Relaxed structures from a DFT study of CH3CH2CH2C adsorbed on Si-terminated NbSi2(10-12)

They can include metastable forms and reference structures, such as a clean host or a free molecule. Learned potentials proposed many of the starting structures, and made any amorphous part.

A slab (C4H7Nb27Si60), relaxed in rev-vdW-DF2 with the first 45 atoms held:
98
Lattice="14.3393 0 0 -4.658 10.7008 0 0 0 25" pbc="T T F"
Si 10.837 1.617 6
Si 6.56 2.243 6.037
Si -0.275 5.184 6
Si 9.787 5.81 6.037
Si 2.952 8.751 6
Si -1.325 9.377 6.037
Si 13.782 0.504 6.487
Si 2.67 4.071 6.487
Si 5.897 7.638 6.487
Nb 8.364 0.541 6.881
Si 4.105 1.081 6.863
Nb 11.592 4.108 6.881
Si 7.332 4.648 6.863
Nb 0.479 7.674 6.881
Si 10.559 8.215 6.863
Nb 0.284 2.986 7.313
Nb 3.511 6.553 7.313
Nb 6.738 10.12 7.313
Nb 1.702 0.082 7.744
Nb 4.929 3.648 7.744
Nb 8.156 7.215 7.744
Si 9.119 3.031 7.763
Si -1.993 6.598 7.763
Si 1.234 10.165 7.763
Si 12.238 1.901 8.138
Si 1.126 5.468 8.138
Si 4.353 9.035 8.138
Si 6.803 2.023 8.588
Si 2.526 2.649 8.626
Si 10.03 5.59 8.588
Si 5.753 6.216 8.626
Si -1.082 9.157 8.588
Si 8.981 9.783 8.626
Si 9.748 0.911 9.076
Si -1.364 4.478 9.076
Si 1.863 8.045 9.076
Nb 4.331 0.947 9.47
Si 0.071 1.487 9.451
Nb 7.558 4.514 9.47
Si 3.298 5.054 9.451
Nb 10.785 8.081 9.47
Si 6.525 8.621 9.451
Nb 10.589 3.393 9.901
Nb -0.523 6.96 9.901
Nb 2.704 10.526 9.901
Nb 12.011 0.504 10.307
Si 5.09 3.43 10.325
Nb 0.882 4.065 10.305
Si 8.307 6.987 10.32
Nb 4.118 7.624 10.326
Si -2.794 10.56 10.319
Si 8.225 2.293 10.711
Si 11.446 5.864 10.706
Si 0.337 9.433 10.707
Si 4.955 10.184 11.15
Si 12.832 3.052 11.157
Si 5.966 5.991 11.24
Si 1.713 6.617 11.204
Si 9.185 9.566 11.246
Si 2.707 2.441 11.257
Si 5.693 1.326 11.716
Si 8.928 4.888 11.708
Si -2.188 8.462 11.707
Nb 0.3 1.382 12.044
Nb 6.776 8.521 12.042
Nb 3.527 4.964 12.05
Si 10.463 1.926 12.222
Si -0.721 5.468 12.161
Si 2.53 9.067 12.182
Nb 3.351 0.207 12.403
Nb 6.598 3.757 12.411
Nb 9.811 7.331 12.405
Si 12.291 0.35 12.932
Nb 7.963 0.895 12.868
Nb 11.181 4.465 12.866
Si 4.468 7.617 12.948
Nb 0.058 8.031 12.863
Si 1.127 3.934 12.951
Si 4.176 2.632 13.207
Si 7.443 6.211 13.206
Si -3.696 9.768 13.212
Si 13.015 2.837 13.577
Si 8.91 3.302 13.618
Si -2.198 6.869 13.62
Si 5.282 10.134 13.57
Si 1.023 10.438 13.625
Si 1.799 6.293 13.679
C 3.673 6.287 13.941
H 5.263 5.564 15.206
C 4.208 5.885 15.311
H 3.662 4.993 15.676
H 4.68 7.88 15.986
C 4.127 6.999 16.361
H 3.076 7.322 16.468
H 5.747 6.27 17.621
C 4.69 6.566 17.712
H 4.136 5.705 18.115
H 4.63 7.379 18.449

A slab (C4H7Nb27Si60), relaxed in rev-vdW-DF2 with the first 45 atoms held:
98
Lattice="14.3393 0 0 -4.658 10.7008 0 0 0 25" pbc="T T F"
Si 10.837 1.617 6
Si 6.56 2.243 6.037
Si -0.275 5.184 6
Si 9.787 5.81 6.037
Si 2.952 8.751 6
Si -1.325 9.377 6.037
Si 13.782 0.504 6.487
Si 2.67 4.071 6.487
Si 5.897 7.638 6.487
Nb 8.364 0.541 6.881
Si 4.105 1.081 6.863
Nb 11.592 4.108 6.881
Si 7.332 4.648 6.863
Nb 0.479 7.674 6.881
Si 10.559 8.215 6.863
Nb 0.284 2.986 7.313
Nb 3.511 6.553 7.313
Nb 6.738 10.12 7.313
Nb 1.702 0.082 7.744
Nb 4.929 3.648 7.744
Nb 8.156 7.215 7.744
Si 9.119 3.031 7.763
Si -1.993 6.598 7.763
Si 1.234 10.165 7.763
Si 12.238 1.901 8.138
Si 1.126 5.468 8.138
Si 4.353 9.035 8.138
Si 6.803 2.023 8.588
Si 2.526 2.649 8.626
Si 10.03 5.59 8.588
Si 5.753 6.216 8.626
Si -1.082 9.157 8.588
Si 8.981 9.783 8.626
Si 9.748 0.911 9.076
Si -1.364 4.478 9.076
Si 1.863 8.045 9.076
Nb 4.331 0.947 9.47
Si 0.071 1.487 9.451
Nb 7.558 4.514 9.47
Si 3.298 5.054 9.451
Nb 10.785 8.081 9.47
Si 6.525 8.621 9.451
Nb 10.589 3.393 9.901
Nb -0.523 6.96 9.901
Nb 2.704 10.526 9.901
Nb 12.003 0.49 10.329
Si 5.091 3.426 10.318
Nb 0.899 4.071 10.307
Si 8.317 6.997 10.324
Nb 4.109 7.632 10.304
Si -2.805 10.554 10.32
Si 8.221 2.298 10.707
Si 11.452 5.861 10.71
Si 0.333 9.431 10.706
Si 12.84 3.047 11.145
Si 2.73 2.431 11.245
Si 1.72 6.619 11.156
Si 9.192 9.557 11.238
Si 4.942 10.184 11.203
Si 5.935 6.009 11.258
Si 5.697 1.328 11.707
Si 8.922 4.891 11.714
Si -2.184 8.454 11.708
Nb 0.32 1.386 12.044
Nb 3.527 4.948 12.045
Nb 6.756 8.532 12.052
Si 10.415 1.933 12.18
Si -0.647 5.494 12.221
Si 2.506 9.034 12.16
Nb 3.358 0.197 12.405
Nb 6.578 3.773 12.402
Nb 9.823 7.324 12.412
Nb 7.943 0.897 12.862
Si 1.184 3.916 12.931
Nb 11.191 4.462 12.866
Si 4.352 7.497 12.948
Nb 0.069 8.031 12.866
Si 12.352 0.478 12.957
Si 4.188 2.634 13.211
Si 7.41 6.193 13.203
Si -3.671 9.779 13.204
Si -1.162 3.016 13.561
Si 8.909 3.303 13.625
Si 1.899 6.401 13.577
Si -2.202 6.869 13.618
Si 1.03 10.436 13.62
Si 5.02 9.854 13.672
C 6.89 9.86 13.957
C 7.404 9.419 15.327
H 8.51 9.486 15.336
H 7.171 8.349 15.47
H 11.279 1.492 15.634
H 12.865 1.195 16.389
C 11.783 1.002 16.482
C 6.836 10.206 16.519
H 5.743 10.043 16.568
H 11.433 1.498 17.399
H 7.255 9.767 17.44

A slab (C4H7Nb27Si60), relaxed in rev-vdW-DF2 with the first 45 atoms held:
98
Lattice="14.3393 0 0 -4.658 10.7008 0 0 0 25" pbc="T T F"
Si 10.837 1.617 6
Si 6.56 2.243 6.037
Si -0.275 5.184 6
Si 9.787 5.81 6.037
Si 2.952 8.751 6
Si -1.325 9.377 6.037
Si 13.782 0.504 6.487
Si 2.67 4.071 6.487
Si 5.897 7.638 6.487
Nb 8.364 0.541 6.881
Si 4.105 1.081 6.863
Nb 11.592 4.108 6.881
Si 7.332 4.648 6.863
Nb 0.479 7.674 6.881
Si 10.559 8.215 6.863
Nb 0.284 2.986 7.313
Nb 3.511 6.553 7.313
Nb 6.738 10.12 7.313
Nb 1.702 0.082 7.744
Nb 4.929 3.648 7.744
Nb 8.156 7.215 7.744
Si 9.119 3.031 7.763
Si -1.993 6.598 7.763
Si 1.234 10.165 7.763
Si 12.238 1.901 8.138
Si 1.126 5.468 8.138
Si 4.353 9.035 8.138
Si 6.803 2.023 8.588
Si 2.526 2.649 8.626
Si 10.03 5.59 8.588
Si 5.753 6.216 8.626
Si -1.082 9.157 8.588
Si 8.981 9.783 8.626
Si 9.748 0.911 9.076
Si -1.364 4.478 9.076
Si 1.863 8.045 9.076
Nb 4.331 0.947 9.47
Si 0.071 1.487 9.451
Nb 7.558 4.514 9.47
Si 3.298 5.054 9.451
Nb 10.785 8.081 9.47
Si 6.525 8.621 9.451
Nb 10.589 3.393 9.901
Nb -0.523 6.96 9.901
Nb 2.704 10.526 9.901
Nb 12.01 0.489 10.304
Si 5.083 3.424 10.323
Nb 0.897 4.059 10.309
Si 8.315 6.992 10.342
Nb 4.115 7.619 10.294
Si -2.799 10.555 10.324
Si 8.223 2.299 10.704
Si 11.458 5.854 10.703
Si 0.334 9.437 10.71
Si 2.725 2.428 11.25
Si 12.836 3.06 11.174
Si 1.726 6.633 11.179
Si 9.209 9.571 11.223
Si 4.962 10.166 11.159
Si 5.974 6.012 11.258
Si 5.712 1.315 11.704
Si 8.931 4.901 11.698
Si -2.18 8.443 11.713
Nb 0.309 1.383 12.042
Nb 3.541 4.952 12.04
Nb 6.797 8.485 12.09
Si 10.462 1.905 12.202
Si -0.654 5.471 12.214
Si 2.581 9.03 12.214
Nb 3.359 0.198 12.406
Nb 6.591 3.748 12.414
Nb 9.77 7.356 12.473
Si 12.229 0.288 12.929
Nb 7.976 0.88 12.853
Si 1.151 3.796 12.946
Nb 11.192 4.462 12.86
Si 4.375 7.38 12.92
Nb 0.079 8.02 12.862
Si 4.199 2.626 13.199
Si -3.649 9.781 13.209
Si 7.348 6.035 13.349
Si 12.84 2.646 13.579
Si 8.939 3.266 13.608
Si 1.694 6.169 13.573
Si -2.195 6.859 13.616
Si 5.002 9.791 13.576
Si 1.04 10.425 13.601
C 8.053 7.659 13.824
H 8.3 9.318 15.138
C 8.042 8.244 15.228
H 7.013 8.213 15.642
H 8.774 5.483 15.766
H 10.028 7.658 15.843
C 9.001 7.606 16.245
C 8.662 6.168 16.622
H 7.625 6.082 16.988
H 8.989 8.235 17.151
H 9.33 5.8 17.414

A slab (C4H7Nb27Si60), relaxed in rev-vdW-DF2 with the first 45 atoms held:
98
Lattice="14.3393 0 0 -4.658 10.7008 0 0 0 25" pbc="T T F"
Si 10.837 1.617 6
Si 6.56 2.243 6.037
Si -0.275 5.184 6
Si 9.787 5.81 6.037
Si 2.952 8.751 6
Si -1.325 9.377 6.037
Si 13.782 0.504 6.487
Si 2.67 4.071 6.487
Si 5.897 7.638 6.487
Nb 8.364 0.541 6.881
Si 4.105 1.081 6.863
Nb 11.592 4.108 6.881
Si 7.332 4.648 6.863
Nb 0.479 7.674 6.881
Si 10.559 8.215 6.863
Nb 0.284 2.986 7.313
Nb 3.511 6.553 7.313
Nb 6.738 10.12 7.313
Nb 1.702 0.082 7.744
Nb 4.929 3.648 7.744
Nb 8.156 7.215 7.744
Si 9.119 3.031 7.763
Si -1.993 6.598 7.763
Si 1.234 10.165 7.763
Si 12.238 1.901 8.138
Si 1.126 5.468 8.138
Si 4.353 9.035 8.138
Si 6.803 2.023 8.588
Si 2.526 2.649 8.626
Si 10.03 5.59 8.588
Si 5.753 6.216 8.626
Si -1.082 9.157 8.588
Si 8.981 9.783 8.626
Si 9.748 0.911 9.076
Si -1.364 4.478 9.076
Si 1.863 8.045 9.076
Nb 4.331 0.947 9.47
Si 0.071 1.487 9.451
Nb 7.558 4.514 9.47
Si 3.298 5.054 9.451
Nb 10.785 8.081 9.47
Si 6.525 8.621 9.451
Nb 10.589 3.393 9.901
Nb -0.523 6.96 9.901
Nb 2.704 10.526 9.901
Nb 12.011 0.504 10.307
Si 5.09 3.43 10.325
Nb 0.882 4.065 10.305
Si 8.307 6.987 10.32
Nb 4.118 7.624 10.326
Si -2.795 10.56 10.319
Si 8.225 2.293 10.711
Si 11.446 5.864 10.706
Si 0.336 9.433 10.707
Si 4.955 10.184 11.15
Si 12.832 3.052 11.157
Si 5.965 5.991 11.24
Si 1.713 6.617 11.204
Si 9.185 9.566 11.246
Si 2.707 2.441 11.257
Si 5.693 1.326 11.716
Si 8.928 4.888 11.709
Si -2.188 8.462 11.707
Nb 0.3 1.381 12.044
Nb 6.776 8.521 12.042
Nb 3.526 4.964 12.05
Si 10.463 1.926 12.222
Si -0.721 5.468 12.161
Si 2.53 9.067 12.182
Nb 3.351 0.207 12.403
Nb 6.597 3.757 12.411
Nb 9.811 7.331 12.405
Si 12.291 0.349 12.932
Nb 7.963 0.894 12.868
Nb 11.181 4.464 12.865
Si 4.468 7.616 12.949
Nb 0.058 8.031 12.863
Si 1.127 3.934 12.95
Si 4.176 2.632 13.207
Si 7.442 6.211 13.206
Si -3.696 9.768 13.212
Si 13.014 2.836 13.578
Si 8.91 3.302 13.618
Si -2.198 6.869 13.62
Si 5.281 10.133 13.57
Si 1.023 10.438 13.625
Si 1.799 6.293 13.678
C 3.672 6.286 13.941
H 5.262 5.564 15.206
C 4.206 5.884 15.311
H 3.661 4.991 15.676
H 4.678 7.878 15.988
C 4.123 6.997 16.361
H 3.072 7.32 16.466
H 5.74 6.266 17.625
C 4.683 6.564 17.713
H 4.127 5.703 18.115
H 4.624 7.376 18.451
